Relaxed surfaces of Ba5In4Bi5 (P4nc)

Miller indices refer to the conventional cell with roughly a = 10.7 Å, c = 9.1 Å. A slab's termination, or an adsorbate's site, needn't be the most stable one. Unless it was free, the lattice is the bulk crystal's, which may come from another functional.

A (211) slab (30 Ba, 30 Bi and 24 In atoms), relaxed in r2SCAN with the first 32 atoms held:
84
Lattice="14.0492 0 0 2.2489 17.516 0 0 0 28.3977" pbc="T T F"
Bi 6.72 6.774 12.026
Bi 10.152 10.377 12.136
Bi 2.431 17.132 12.195
Bi 3.614 3.22 12.305
Ba 6.521 10.943 12.547
In 10.885 13.147 12.692
In 13.862 16.115 12.991
Bi 3.127 9.601 13.142
Ba 7.097 3.33 13.432
Ba 5.96 17.213 13.424
Ba 13.546 10.143 13.584
Ba 2.883 13.776 13.592
Bi 7.845 14.071 13.92
In 10.649 4.275 14.077
In 12.737 6.395 14.239
Ba 9.273 7.712 14.26
Ba 10.398 16.47 14.26
Ba 14.122 2.531 14.468
Bi 10.638 1.412 14.647
In 12.974 13.842 14.701
In 3.624 3.395 15.219
Ba 4.835 7.091 15.192
Bi 1.306 5.882 15.425
In 3.861 10.842 15.68
In 5.949 12.961 15.843
Bi 5.87 1.074 15.896
Bi 6.995 9.832 15.896
Ba 9.907 11.872 16.06
Bi 14.869 12.263 16.262
Bi 8.331 5.106 16.431
Bi 4.252 15.867 16.372
Bi 11.763 8.71 16.54
Bi 2.25 4.84 7.841
Bi 11.896 15.472 8.198
Ba 12.731 5.521 8.316
Bi 9.213 4.398 8.649
In 5.801 10.833 8.737
In 2.386 7.423 8.836
Ba 11.94 11.971 9.2
Ba 5.576 4.507 9.412
Ba 15.215 15.265 9.396
Ba 8.865 7.896 9.476
Bi 8.627 11.313 9.479
Bi 13.646 8.655 9.593
In 4.566 1.124 9.973
Ba 1.28 2.255 9.962
Ba 2.316 10.876 10.036
Ba 8.26 14.755 10.127
Bi 4.635 13.444 10.158
In 4.702 16.285 10.27
In 4.781 8.512 10.581
Ba 10.312 1.51 10.716
In 11.805 15.373 11.028
Bi 7.01 0.37 11.352
In 9.851 5.144 11.391
Bi 12.909 4.128 11.512
In 11.936 7.233 11.583
Bi 14.12 13.002 11.676
Ba 1.707 6.297 12.003
Ba 14.71 16.326 16.727
In 2.855 1.145 16.856
In 5.594 4.377 17.391
Bi 11.269 15.18 17.418
Ba 11.894 5.347 17.642
Ba 1.171 8.698 17.606
Ba 8.86 1.897 17.755
Ba 7.738 15.619 17.754
In 4.832 9.67 18.185
In 7.064 11.633 18.418
Ba 3.464 13.132 18.474
Ba 1.991 4.43 18.585
In 5.043 1.847 18.724
Bi 12.9 2.012 18.68
Ba 8.007 7.885 18.718
Bi 4.528 6.875 18.961
Ba 12.858 12.784 19.33
In 11.59 8.914 19.425
In 10.92 16.654 19.926
Ba 3.666 17.441 19.867
Bi 9.608 11.038 19.975
In 13.753 17.372 20.164
Bi 13.495 7.131 20.433
Bi 15.37 15.015 20.452
Bi 6.102 0.116 20.805

A (101) slab (20 Ba, 20 Bi and 16 In atoms), relaxed in r2SCAN with the first 22 atoms held:
56
Lattice="10.6999 0 0 0 14.0492 0 0 0 29.5908" pbc="T T F"
Ba 9.583 5.266 12.216
Ba 6.466 12.291 12.216
Bi 9.504 0.304 12.649
Bi 6.546 7.329 12.649
In 7.304 2.2 12.945
In 8.746 9.224 12.945
In 4.562 1.312 13.701
In 0.788 8.336 13.701
Bi 2.04 5.718 14.019
Bi 3.31 12.743 14.019
Ba 1.117 2.189 14.834
Ba 5.35 4.776 14.757
Ba 4.233 9.214 14.834
Ba 0 11.801 14.757
Bi 8.66 3.897 15.569
Bi 7.39 10.922 15.569
Ba 7.37 0.504 16.268
Ba 8.68 7.528 16.268
Bi 4.154 2.287 16.939
Bi 1.196 9.311 16.939
Bi 0 0.03 17.434
Bi 5.35 7.054 17.434
Ba 4.27 3.344 8.175
Ba 1.08 10.369 8.175
Bi 7.208 5.19 8.645
Bi 8.842 12.215 8.645
Ba 8.727 1.775 9.464
Ba 7.323 8.8 9.464
Bi 1.262 3.614 9.891
Bi 4.088 10.639 9.891
Bi 5.376 1.069 10.405
Bi 10.673 8.094 10.405
Ba 3.3 6.955 10.885
Ba 2.05 13.98 10.885
In 6.127 4.312 11.172
In 9.922 11.336 11.172
In 3.393 3.341 11.889
In 1.957 10.365 11.889
Ba 1.958 5.916 17.734
Ba 3.392 12.941 17.734
In 10.036 3.145 18.079
In 6.013 10.169 18.079
In 2.273 2.51 19.11
Ba 6.393 4.049 19.102
In 3.077 9.535 19.11
Ba 9.656 11.073 19.102
Bi 9.428 6.144 19.577
Bi 6.622 13.169 19.577
In 8.915 0.898 19.871
In 7.135 7.923 19.871
In 1.028 0.179 20.38
In 4.322 7.204 20.38
Bi 3.409 4.537 21.12
Bi 1.941 11.562 21.12
Ba 0.07 3.693 21.558
Ba 5.28 10.718 21.558

A (310) slab (40 Ba, 40 Bi and 32 In atoms), relaxed in r2SCAN with the first 46 atoms held:
112
Lattice="9.1046 0 0 0 33.8361 0 0 0 29.1599" pbc="T T F"
Ba 2.935 15.647 12.31
Bi 4.602 32.634 12.267
In 6.056 1.281 12.758
Ba 7.487 10.157 12.76
Bi 0.049 27.156 12.753
Bi 0.049 33.701 12.801
Ba 0 3.384 12.888
Bi 3.516 3.384 12.888
Ba 7.487 16.79 12.882
Ba 4.553 20.302 12.888
Bi 8.068 20.302 12.888
Ba 7.487 23.814 12.894
In 6.056 5.487 13.018
Bi 0.049 6.902 12.976
Bi 0.049 13.447 13.023
Ba 7.487 30.446 13.017
Bi 4.602 7.97 13.509
Ba 2.935 24.957 13.466
Bi 4.602 12.913 14.091
In 6.056 27.199 14.169
Ba 2.935 29.875 14.16
In 1.504 18.697 14.254
In 1.504 21.667 14.493
In 1.504 8.785 14.667
In 1.504 11.755 14.906
Ba 2.935 0.578 15
In 6.056 3.254 14.991
Bi 4.602 17.539 15.069
Ba 2.935 5.496 15.694
Bi 4.602 22.483 15.65
Ba 7.487 0.006 16.143
Bi 0.049 17.006 16.137
In 6.056 24.966 16.142
Bi 0.049 23.55 16.184
Ba 7.487 6.639 16.265
Ba 4.553 10.151 16.272
Bi 8.068 10.151 16.272
Ba 7.487 13.663 16.278
Ba 0 27.069 16.272
Bi 3.516 27.069 16.272
Bi 0.049 3.296 16.407
Ba 7.487 20.295 16.4
In 6.056 29.172 16.402
Bi 0.049 30.587 16.359
Ba 2.935 14.806 16.85
Bi 4.602 31.655 16.893
In 1.267 28.826 7.799
Bi 6.609 3.479 8.103
In 1.48 31.76 8.266
In 6.38 24.007 8.436
Ba 2.686 20.606 8.54
In 6.779 10.445 8.933
Bi 5.298 13.01 9.045
Bi 0.131 23.284 9.096
Ba 2.904 25.648 9.132
Bi 7.994 30.505 9.072
Bi 0.335 3.493 9.268
Bi 0.427 9.912 9.321
Ba 8.962 13.384 9.343
Bi 0.175 16.987 9.395
Ba 7.296 20.152 9.535
Ba 4.541 30.492 9.462
Ba 7.712 0.293 9.64
Ba 7.75 6.696 9.576
Ba 7.683 27.049 9.608
In 6.357 15.901 9.651
Bi 4.441 18.022 10.047
Ba 2.905 1.223 10.196
Bi 4.964 8.661 10.251
Bi 4.632 22.831 10.478
Ba 2.763 6.095 10.766
In 1.646 28.785 10.801
In 5.96 3.523 10.907
In 1.576 31.79 11.243
In 1.331 18.885 11.368
In 1.33 21.9 11.535
Ba 2.91 10.988 11.618
Bi 4.643 27.681 11.572
In 6.23 13.745 11.831
In 6.23 16.708 17.329
Ba 2.91 19.465 17.541
Bi 4.643 2.771 17.588
In 1.33 8.553 17.624
In 1.331 11.568 17.792
In 1.576 32.499 17.917
In 5.96 26.929 18.253
In 1.646 1.668 18.359
Ba 2.763 24.358 18.394
Bi 4.632 7.621 18.681
Bi 4.964 21.791 18.909
Ba 2.905 29.229 18.964
Bi 4.441 12.43 19.113
In 6.357 14.552 19.509
Ba 7.712 30.16 19.519
Ba 7.683 3.404 19.552
Ba 7.296 10.301 19.625
Ba 7.75 23.756 19.583
Ba 4.541 33.797 19.698
Bi 0.175 13.465 19.764
Ba 8.962 17.069 19.817
Bi 0.427 20.541 19.839
Bi 0.335 26.96 19.892
Ba 2.904 4.805 20.027
Bi 0.131 7.168 20.064
Bi 5.298 17.442 20.115
Bi 7.994 33.784 20.088
In 6.779 20.007 20.227
Ba 2.686 9.847 20.62
In 6.38 6.446 20.724
In 1.48 32.528 20.893
Bi 6.609 26.973 21.057
In 1.267 1.626 21.361

A (111) slab (20 Ba, 20 Bi and 16 In atoms), relaxed in r2SCAN with the first 21 atoms held:
56
Lattice="14.0492 0 0 5.9002 12.7503 0 0 0 27.8942" pbc="T T F"
Ba 1.124 0.719 11.928
Ba 14.683 5.653 12.098
In 10.725 4.553 12.255
Bi 5.596 5.351 12.419
Ba 5.973 9.065 12.6
Bi 9.514 11.278 13.11
Ba 12.998 10.164 13.312
In 9.525 8.389 13.523
Bi 9.028 1.988 13.719
Bi 18.795 12.013 14.175
Ba 5.397 1.592 14.295
In 16.549 9.599 14.307
Bi 2.003 3.055 14.41
In 11.613 6.444 14.38
Ba 8.149 5.208 14.838
Ba 12.421 2.691 15.007
In 15.661 12.311 15.164
Bi 14.231 7.321 15.328
Ba 3.711 6.103 15.51
Bi 7.206 8.387 16.019
Ba 7.659 12.017 16.222
Bi 15.166 5.818 8.108
Bi 8.074 6.276 8.528
In 2.279 0.491 8.602
Ba 11.582 5.256 8.583
In 17.632 10.087 8.74
Ba 14.179 9.053 8.98
Ba 4.492 6.454 9.242
In 15.298 3.244 9.313
Bi 6.113 11.097 9.52
Ba 9.388 9.703 9.681
Bi 13.145 12.236 10.167
Ba 7.661 3.097 10.488
In 4.586 0.43 10.737
Bi 12.493 2.732 10.788
Bi 11.821 7.593 11.121
In 8.692 6.491 11.348
Ba 16.555 12.49 11.426
Bi 16.557 8.809 11.474
In 3.531 3.294 11.591
In 4.55 9.493 16.579
Ba 10.806 8.79 16.939
Bi 12.636 11.936 16.928
In 17.949 12.293 17.092
Bi 10.598 5.133 17.238
In 2.137 2.573 17.405
Bi 6.038 3.744 17.44
Ba 8.998 1.939 17.729
Ba 15.237 9.71 17.735
In 4.742 1.099 17.825
Bi 13.608 1.599 18.46
Ba 13.897 5.35 18.512
In 3.587 4.681 18.798
Ba 7.292 6.598 19.03
Bi 3.578 7.488 19.119
Bi 10.881 6.737 19.756

A (301) slab (40 Ba, 40 Bi and 32 In atoms), relaxed in r2SCAN with the first 44 atoms held:
112
Lattice="10.6999 0 0 0 29.3347 0 0 0 28.3666" pbc="T T F"
Bi 9.504 5.828 11.856
Bi 6.546 20.495 11.856
In 9.912 2.449 11.989
In 6.138 17.116 11.989
In 4.562 7.213 12.306
In 0.788 21.88 12.306
Ba 6.466 3.806 12.449
Ba 9.583 18.473 12.449
Bi 8.66 10.374 12.73
Bi 7.39 25.042 12.73
Ba 1.117 8.522 12.89
Bi 5.35 14.038 12.882
Ba 4.233 23.189 12.89
Bi 0 28.706 12.882
In 1.954 2.023 13.074
In 3.396 16.691 13.074
Ba 2.02 13.09 13.709
Ba 3.33 27.758 13.709
Bi 3.31 5.057 13.825
Bi 2.04 19.724 13.825
In 8.746 1.448 14.542
In 7.304 16.116 14.542
Bi 4.154 9.603 14.699
Bi 1.196 24.271 14.699
Ba 0 4.575 14.92
Ba 5.35 19.242 14.92
Ba 7.37 7.715 14.951
Ba 8.68 22.382 14.951
Bi 9.504 14.305 15.177
Bi 6.546 28.973 15.177
In 9.912 10.926 15.309
In 6.138 25.593 15.309
In 0.788 1.023 15.627
In 4.562 15.69 15.627
Ba 6.466 12.283 15.77
Ba 9.583 26.95 15.77
Bi 7.39 4.184 16.051
Bi 8.66 18.852 16.051
Ba 4.233 2.332 16.211
Bi 0 7.848 16.202
Ba 1.117 16.999 16.211
Bi 5.35 22.516 16.202
In 1.954 10.501 16.395
In 3.396 25.168 16.395
In 6.101 8.39 8.228
In 9.949 23.057 8.228
Ba 5.486 2.193 8.276
Bi 6.41 11.851 8.333
Ba 10.564 16.86 8.276
Bi 9.64 26.518 8.333
Ba 8.479 5.459 8.419
In 8.354 13.868 8.415
Ba 7.57 20.127 8.419
In 7.695 28.535 8.415
In 0.855 13.617 8.97
In 4.495 28.284 8.97
Bi 8.858 1.96 9.235
Bi 7.191 16.627 9.235
Ba 9.449 10.208 9.252
Ba 6.601 24.875 9.252
Bi 5.216 5.43 9.39
Bi 0.545 7.189 9.389
Bi 0.134 20.097 9.39
Bi 4.805 21.856 9.389
Ba 4.309 14.439 9.585
Ba 1.041 29.106 9.585
In 3.391 8.146 9.701
In 1.959 22.814 9.701
Bi 1.879 11.363 10.475
Bi 3.471 26.03 10.475
Ba 2.135 4.398 10.558
Ba 3.214 19.065 10.558
In 7.223 7.665 11.095
In 8.827 22.332 11.095
Bi 4.138 1.188 11.248
Bi 1.212 15.855 11.248
Ba 5.272 10.726 11.536
Ba 0.078 25.394 11.536
Ba 8.718 13.901 11.848
Ba 7.331 28.569 11.848
Ba 3.317 6.995 16.834
Ba 2.033 21.662 16.834
Bi 3.166 13.509 17.167
Bi 2.183 28.177 17.167
Bi 0.881 3.318 18.08
In 8.525 10.035 18.092
Bi 4.469 17.985 18.08
In 7.525 24.703 18.092
Ba 8.35 1.464 18.153
Ba 7.7 16.131 18.153
Ba 10.528 12.99 18.323
Ba 5.522 27.658 18.323
In 5.845 4.926 18.358
In 10.205 19.594 18.358
Bi 6.553 7.86 18.76
In 0.73 9.279 18.793
Bi 9.497 22.528 18.76
In 4.62 23.947 18.793
Ba 9.668 6.159 19.102
Ba 6.382 20.827 19.102
Ba 4.377 10.446 19.267
Bi 7.148 12.628 19.281
Ba 0.973 25.113 19.267
Bi 8.902 27.296 19.281
In 3.153 4.594 19.45
In 2.197 19.261 19.45
Ba 2.077 0.879 20.004
Bi 5.236 2.292 19.961
Ba 3.273 15.546 20.004
Bi 0.114 16.959 19.961
Bi 2.259 7.383 20.483
Bi 3.091 22.051 20.483

A (212) slab (40 Ba, 40 Bi and 32 In atoms), relaxed in r2SCAN with the first 48 atoms held:
112
Lattice="14.0492 0 0 5.9002 22.4952 0 0 0 28.3244" pbc="T T F"
In 8.637 8.398 11.693
Bi 14.928 16.958 11.804
Bi 0.182 0.03 11.979
Bi 12.621 4.739 12.064
Bi 9.514 13.458 12.11
Ba 14.049 20.358 12.052
Ba 5.973 11.189 12.191
Bi 7.903 18.167 12.195
Bi 7.206 1.239 12.37
In 4.588 2.528 12.453
Ba 11.297 16.724 12.463
Ba 9.611 21.396 12.469
In 3.7 5.369 12.58
Ba 14.683 7.763 12.588
Ba 12.998 12.434 12.594
Bi 4.746 14.443 12.95
Ba 18.321 17.97 12.867
In 10.725 6.741 13.024
Bi 5.596 7.554 12.976
In 9.525 10.774 13.257
Ba 10.736 1.866 13.43
Ba 1.124 2.952 13.701
In 16.549 12.145 13.701
In 15.661 14.987 13.828
Bi 16.538 20.822 14.496
In 11.613 9.117 14.588
Bi 11.771 19.532 14.599
Ba 7.659 14.976 14.926
In 8.637 18.577 14.991
Bi 9.028 4.642 15.102
Ba 8.149 8.041 15.35
Bi 14.231 10.209 15.277
Bi 3.614 1.142 15.408
Bi 12.621 14.918 15.362
Bi 2.003 5.851 15.494
Ba 5.973 21.368 15.489
Bi 7.206 11.418 15.669
Ba 5.397 4.408 15.761
Ba 3.711 9.08 15.767
In 4.588 12.707 15.751
Ba 7.097 0.118 15.893
In 17.75 15.548 15.878
Ba 14.683 17.941 15.886
Bi 12.895 2.127 16.248
Ba 12.421 5.654 16.165
In 10.725 16.92 16.322
Bi 5.596 17.733 16.274
In 9.525 20.952 16.555
Bi 17.686 21.798 7.884
In 3.656 11.102 8.311
Ba 13.658 17.113 8.527
In 14.907 20.86 8.516
Bi 9.219 21.952 8.492
Bi 18.33 16.941 8.628
Bi 14.979 6.83 8.65
Ba 14.265 10.202 8.703
Bi 6.154 12.251 8.731
Bi 13.157 13.564 8.823
Ba 6.338 1.116 8.946
Bi 8.01 7.814 8.95
Ba 13.434 2.073 9.182
Ba 11.401 6.689 9.182
Ba 9.426 11.141 9.224
In 9.41 17.749 9.315
Ba 6.353 19.842 9.283
Bi 11.472 20.006 9.418
Ba 4.443 7.68 9.525
Bi 4.8 4.166 9.573
In 10.748 14.795 9.628
In 16.666 18.883 9.798
Bi 10.437 3.552 9.993
In 9.782 0.733 10.066
Ba 16.639 14.18 10.175
Ba 6.963 15.271 10.242
In 1.859 4.686 10.292
In 2.752 1.758 10.386
In 17.573 21.358 11.088
Bi 11.829 9.425 11.199
Bi 16.532 10.603 11.235
Ba 7.584 4.844 11.682
Ba 10.804 12.06 16.633
In 16.437 22.264 17.001
In 9.779 2.632 17.067
Ba 15.216 13.11 17.119
Bi 10.586 8.651 17.739
In 11.677 19.317 17.711
Ba 1.645 2.618 18.22
Bi 6.008 7.169 18.196
In 2.012 6.165 18.444
Ba 8.191 18.288 18.536
Bi 8.981 14.968 18.591
Bi 16.226 16.11 18.681
Ba 17.592 19.288 18.693
Ba 13.981 9.186 18.783
In 12.744 0.395 18.926
Ba 9.059 5.654 18.946
Bi 3.664 11.248 18.927
Ba 5.281 14.48 18.875
Bi 14.058 20.559 18.876
Bi 6.719 2.77 19.045
In 12.003 3.224 19.011
Ba 7.214 10.291 19.02
Ba 12.585 15.685 19.16
Bi 7.191 21.564 19.154
In 4.613 4.795 19.287
In 3.627 8.445 19.371
Ba 10.781 22.345 19.526
Bi 13.575 5.501 19.877
Bi 12.759 12.309 19.895
In 9.833 12.715 20.143
Ba 9.392 0.979 20.18
In 10.778 9.948 20.559

A (001) slab (20 Ba, 20 Bi and 16 In atoms), relaxed in r2SCAN with the first 28 atoms held:
56
Lattice="10.6999 0 0 0 10.6999 0 0 0 32.5776" pbc="T T F"
Ba 7.37 1.117 12.452
Ba 1.117 3.33 12.452
Ba 9.583 7.37 12.452
Ba 3.33 9.583 12.452
Bi 0 0 13.033
Bi 4.154 2.04 14.119
Bi 8.66 4.154 14.119
Ba 5.35 5.35 14.07
Bi 2.04 6.546 14.119
Bi 6.546 8.66 14.119
In 1.954 0.788 15.573
In 9.912 1.954 15.573
In 0.788 8.746 15.573
In 8.746 9.912 15.573
Ba 6.466 2.02 17.005
Ba 2.02 4.233 17.005
Ba 8.68 6.466 17.005
Ba 4.233 8.68 17.005
Bi 5.35 5.35 17.586
Ba 0 0 18.622
Bi 3.31 1.196 18.671
Bi 9.504 3.31 18.671
Bi 1.196 7.39 18.671
Bi 7.39 9.504 18.671
In 4.562 3.396 20.125
In 7.304 4.562 20.125
In 3.396 6.138 20.125
In 6.138 7.304 20.125
Bi 5.35 5.35 8.083
Ba 6.482 2.081 8.262
Ba 2.081 4.218 8.262
Ba 8.619 6.482 8.262
Ba 4.218 8.619 8.262
Bi 3.289 1.189 9.511
Bi 9.511 3.289 9.511
Bi 1.189 7.411 9.511
Bi 7.411 9.511 9.511
Ba 0 0 9.601
In 4.533 3.386 11.091
In 7.314 4.533 11.091
In 3.386 6.167 11.091
In 6.167 7.314 11.091
Ba 7.335 1.128 21.477
Ba 1.128 3.365 21.477
Ba 9.572 7.335 21.477
Ba 3.365 9.572 21.477
Bi 0 0 22.02
Bi 4.202 2.016 23.097
Bi 8.683 4.202 23.097
Bi 2.016 6.498 23.097
Bi 6.498 8.683 23.097
Ba 5.35 5.35 23.424
In 1.904 0.861 24.444
In 9.839 1.904 24.444
In 0.861 8.796 24.444
In 8.796 9.839 24.444

A (211) slab (30 Ba, 30 Bi and 24 In atoms), relaxed in r2SCAN with the first 28 atoms held:
84
Lattice="14.0492 0 0 2.2489 17.516 0 0 0 28.0166" pbc="T T F"
Ba 4.835 7.091 12.136
In 3.624 3.395 12.163
Bi 1.306 5.882 12.369
In 3.861 10.842 12.624
Bi 5.87 1.074 12.84
Bi 6.995 9.832 12.84
In 5.949 12.961 12.787
Ba 9.907 11.872 13.004
Bi 14.869 12.263 13.206
Bi 4.252 15.867 13.316
Bi 8.331 5.106 13.375
Bi 11.763 8.71 13.484
Ba 14.67 16.433 13.727
In 2.736 1.121 13.872
In 5.713 4.089 14.171
Bi 11.276 15.091 14.322
Ba 11.86 5.187 14.603
Ba 1.197 8.82 14.611
Ba 8.783 1.75 14.772
Ba 7.645 15.633 14.764
Bi 13.745 2.045 15.099
In 4.749 9.765 15.257
Ba 2.249 4.444 15.44
In 6.837 11.884 15.419
Ba 3.373 13.202 15.44
Ba 8.222 8.02 15.648
Bi 4.738 6.902 15.827
In 4.825 1.816 15.881
Bi 14.264 15.271 7.636
In 7.513 6.12 7.747
Bi 7.344 0.361 8.037
Ba 10.733 1.45 8.002
In 11.309 15.599 8.057
Bi 10.283 5.236 8.332
In 12.177 7.677 8.52
Bi 5.335 7.729 8.629
Ba 2.011 6.391 8.945
Bi 2.246 17.271 8.889
Bi 10.304 10.306 9.097
Bi 3.27 3.102 9.315
Ba 6.735 10.963 9.5
In 10.686 13.153 9.616
Bi 3.186 9.949 9.896
Ba 6.944 3.232 10.249
Ba 6.092 17.262 10.22
In 13.958 16.263 10.418
Ba 13.597 10.224 10.616
Ba 2.752 13.907 10.609
Bi 7.783 14.098 10.76
Ba 9.166 7.681 11.091
In 10.633 4.373 11.2
Ba 10.307 16.525 11.301
Ba 14.163 2.491 11.446
In 12.716 6.648 11.374
Bi 10.611 1.404 11.588
In 12.795 13.887 11.821
Ba 12.913 12.603 16.312
In 11.997 8.759 16.567
Bi 9.42 11.275 16.684
In 11.894 16.442 16.827
In 11.928 0.795 17.041
Bi 14.1 6.497 16.969
Bi 15.217 15.342 17.116
Ba 4.292 17.41 17.357
Bi 6.731 0.244 17.539
Bi 10.137 3.823 17.539
Bi 2.415 10.492 17.818
Ba 6.532 4.441 17.898
Bi 5.779 14.028 18.007
In 10.099 6.523 18.531
Ba 9.312 14.302 18.518
Bi 3.238 3.228 18.593
Ba 13.652 3.476 18.637
Ba 5.932 10.583 18.559
Ba 2.919 6.985 18.816
In 13.771 10.054 18.823
In 13.042 15.295 19.311
Ba 9.437 1.134 19.529
In 12.779 7.317 19.476
Bi 7.538 7.566 19.483
In 15.317 17.206 19.642
Ba 10.296 9.828 19.743
Ba 2.297 13.467 19.718
Bi 12.586 12.534 20.155

A (201) slab (30 Ba, 30 Bi and 24 In atoms), relaxed in r2SCAN with the first 32 atoms held:
84
Lattice="10.6999 0 0 0 21.1202 0 0 0 29.2567" pbc="T T F"
In 4.562 5.446 12.128
Ba 3.33 17.664 12.132
Ba 8.68 12.16 12.513
Bi 1.196 14.065 12.561
Ba 1.117 6.646 12.911
Bi 8.66 8.501 13.044
Bi 3.31 3.077 13.289
In 6.138 15.275 13.372
In 8.746 20.521 13.43
Bi 5.35 12.096 13.77
Bi 6.546 18.633 13.772
Ba 9.583 16.543 14.04
Ba 0 2.429 14.295
Ba 2.02 11.029 14.438
In 3.396 14.685 14.377
In 0.788 19.931 14.435
Ba 7.37 5.525 14.819
Bi 4.154 7.43 14.867
Ba 4.233 0.011 15.217
Bi 7.39 1.866 15.35
Bi 2.04 17.562 15.595
In 9.912 8.64 15.678
In 7.304 13.886 15.736
Bi 0 5.46 16.076
Bi 9.504 11.998 16.078
Ba 6.466 9.908 16.346
Ba 5.35 16.914 16.601
Ba 3.33 4.394 16.744
In 1.954 8.049 16.683
In 4.562 13.295 16.741
Ba 8.68 20.01 17.125
Bi 1.196 0.794 17.174
Ba 8.381 4.024 7.96
In 5.973 7.156 8.292
Ba 0.907 20.025 8.337
Bi 8.51 0.602 8.489
Bi 3.7 17.864 8.665
Bi 5.183 4.183 9.108
Bi 0.511 5.771 9.067
Bi 6.593 10.912 9.104
In 8.623 12.859 9.169
Ba 9.348 8.756 9.508
Ba 0.354 15.719 9.624
In 3.297 6.757 9.727
In 1.061 12.295 9.91
Bi 3.981 20.689 9.888
Ba 2.125 2.876 9.962
Ba 7.136 18.813 10.157
Ba 4.52 13.414 10.537
Bi 7.655 15.277 10.76
In 9.876 0.771 11.037
In 7.176 6.025 10.954
Bi 1.714 9.738 11.022
Bi 9.582 4.243 11.338
Bi 10.576 18.638 11.35
Ba 6.417 1.962 11.627
Ba 5.247 9.074 11.852
In 1.865 21.082 11.997
Ba 1.083 14.426 17.431
Bi 8.641 16.373 17.746
Bi 3.156 10.908 17.808
In 6.035 1.957 17.975
Bi 6.647 5.209 18.379
In 8.453 7.541 18.366
Bi 5.391 19.989 18.397
Ba 9.674 3.198 18.649
In 0.602 6.588 18.855
Ba 10.562 10.249 19.009
Ba 2.119 18.973 19.012
In 3.123 1.631 19.227
Ba 4.378 7.68 19.35
Ba 7.735 13.365 19.343
Bi 4.132 15.554 19.759
Bi 7.071 9.877 19.937
In 9.903 17.303 20.158
In 7.174 0.482 20.348
Bi 2.14 4.534 20.3
Ba 3.572 12.367 20.886
In 1.405 15.566 20.85
Ba 6.404 18.008 20.988
Bi 9.626 20.033 20.965
Ba 5.341 3.523 21.114
Bi 0.179 13.036 21.163
In 4.36 20.914 21.237

A (212) slab (40 Ba, 40 Bi and 32 In atoms), relaxed in r2SCAN with the first 45 atoms held:
112
Lattice="14.0492 0 0 5.9002 22.4952 0 0 0 29.671" pbc="T T F"
Ba 5.973 11.189 12.088
Bi 7.206 1.239 12.268
In 4.588 2.528 12.351
Ba 11.297 16.724 12.361
Ba 9.611 21.396 12.367
In 3.7 5.369 12.477
Ba 14.683 7.763 12.486
Ba 12.998 12.434 12.492
Bi 4.746 14.443 12.847
Ba 18.321 17.97 12.764
In 10.725 6.741 12.922
Bi 5.596 7.554 12.874
In 9.525 10.774 13.155
Ba 10.736 1.866 13.328
Ba 1.124 2.952 13.598
In 16.549 12.145 13.599
In 15.661 14.987 13.726
Bi 16.538 20.822 14.394
In 11.613 9.117 14.486
Bi 11.771 19.532 14.496
Ba 7.659 14.976 14.823
In 8.637 18.577 14.889
Bi 9.028 4.642 15
Ba 8.149 8.041 15.247
Bi 14.231 10.209 15.175
Bi 3.614 1.142 15.306
Bi 12.621 14.918 15.26
Bi 2.003 5.851 15.391
Ba 5.973 21.368 15.386
Bi 7.206 11.418 15.566
In 4.588 12.707 15.649
Ba 5.397 4.408 15.659
Ba 3.711 9.08 15.665
Ba 7.097 0.118 15.79
In 17.75 15.548 15.776
Ba 14.683 17.941 15.784
Bi 12.895 2.127 16.146
Ba 12.421 5.654 16.063
In 10.725 16.92 16.22
Bi 5.596 17.733 16.172
In 9.525 20.952 16.453
Ba 10.736 12.045 16.626
Ba 15.173 13.131 16.896
In 16.549 22.324 16.897
In 9.761 2.671 17.024
Bi 17.573 21.698 7.721
Bi 14.714 6.78 8.487
Ba 13.628 17.113 8.488
In 14.687 20.8 8.504
Bi 18.302 16.891 8.575
Bi 9.407 3.309 8.722
Ba 14.22 10.173 8.688
Bi 13.016 13.496 8.698
Bi 7.759 8.25 8.843
Ba 6.243 1.127 8.884
Ba 6.302 19.799 9.01
Ba 12.879 2.407 9.139
In 9.475 17.819 9.126
Ba 11.064 6.488 9.206
Ba 9.78 11.147 9.164
Bi 11.594 19.957 9.204
Bi 4.56 4.114 9.266
Ba 4.199 7.666 9.534
In 10.672 14.888 9.474
In 16.624 18.945 9.562
In 9.642 0.72 9.871
Ba 16.446 14.244 10.19
Ba 6.929 15.438 10.213
In 2.509 2.091 10.383
In 1.566 4.862 10.405
In 17.6 21.441 10.869
Bi 16.607 10.702 11.024
Bi 11.869 9.349 11.087
Bi 0.388 0.066 11.431
Ba 7.532 4.801 11.447
In 8.566 8.414 11.593
Bi 9.291 13.457 11.83
Bi 14.88 17.022 11.799
Bi 12.601 4.71 11.984
Bi 7.933 18.206 12.01
Ba 14.039 20.396 11.973
Bi 10.717 8.523 17.527
Bi 5.98 7.223 17.734
In 11.587 19.255 17.702
Ba 1.744 2.684 18.085
In 2.381 6.205 18.342
Bi 8.987 14.959 18.38
Bi 16.233 16.085 18.547
Ba 8.313 18.316 18.596
Ba 17.648 19.275 18.622
Bi 6.777 2.661 18.718
Ba 14.096 9.143 18.685
Bi 3.559 11.311 18.656
Bi 14.104 20.449 18.722
Ba 5.279 14.476 18.77
In 12.782 0.463 18.868
In 12.04 3.299 18.944
Ba 6.985 10.296 19.02
Bi 7.15 21.552 18.974
Ba 8.962 5.764 19.065
Ba 12.535 15.767 19.219
In 4.913 4.87 19.489
In 3.774 8.515 19.51
Ba 10.739 22.245 19.608
Bi 13.807 5.489 19.665
Ba 9.389 0.962 20.106
In 10.469 9.821 20.135
Bi 12.513 12.081 20.05
In 9.629 12.734 20.078
Bi 11.96 19.129 20.677
In 6.033 7.213 20.896
Bi 8.588 8.32 21.869
